Relaxed crystal structures

RbK2OI (P4/mmm), relaxed in r2SCAN:
{"group": "P4/mmm", "cell": {"a": 5.312, "c": 5.568}, "sites": [["Rb", "1a", 0, 0, 0], ["K", "2e", 0, 0.5, 0.5], ["O", "1b", 0, 0, 0.5], ["I", "1c", 0.5, 0.5, 0]]}

KTiO2F (P4/mmm), relaxed in r2SCAN:
{"group": "P4/mmm", "cell": {"a": 3.842, "c": 4.127}, "sites": [["F", "1a", 0, 0, 0], ["O", "2e", 0, 0.5, 0.5], ["Ti", "1b", 0, 0, 0.5], ["K", "1c", 0.5, 0.5, 0]]}

KInOF2 (P4/mmm), relaxed in r2SCAN:
{"group": "P4/mmm", "cell": {"a": 4.37, "c": 3.991}, "sites": [["O", "1a", 0, 0, 0], ["F", "2e", 0, 0.5, 0.5], ["In", "1b", 0, 0, 0.5], ["K", "1c", 0.5, 0.5, 0]]}

KTlOF2 (P4/mmm), relaxed in r2SCAN:
{"group": "P4/mmm", "cell": {"a": 4.592, "c": 4.046}, "sites": [["O", "1a", 0, 0, 0], ["F", "2e", 0, 0.5, 0.5], ["Tl", "1b", 0, 0, 0.5], ["K", "1c", 0.5, 0.5, 0]]}

K2TlBrF4 (P4/mmm), relaxed in r2SCAN:
{"group": "P4/mmm", "cell": {"a": 3.858, "c": 9.963}, "sites": [["Tl", "1a", 0, 0, 0], ["F", "4i", 0, 0.5, 0.1271], ["K", "2h", 0.5, 0.5, 0.307], ["Br", "1b", 0, 0, 0.5]]}

K2InBrF4 (P4/mmm), relaxed in r2SCAN:
{"group": "P4/mmm", "cell": {"a": 3.75, "c": 10.035}, "sites": [["In", "1a", 0, 0, 0], ["F", "4i", 0, 0.5, 0.1211], ["K", "2h", 0.5, 0.5, 0.3042], ["Br", "1b", 0, 0, 0.5]]}
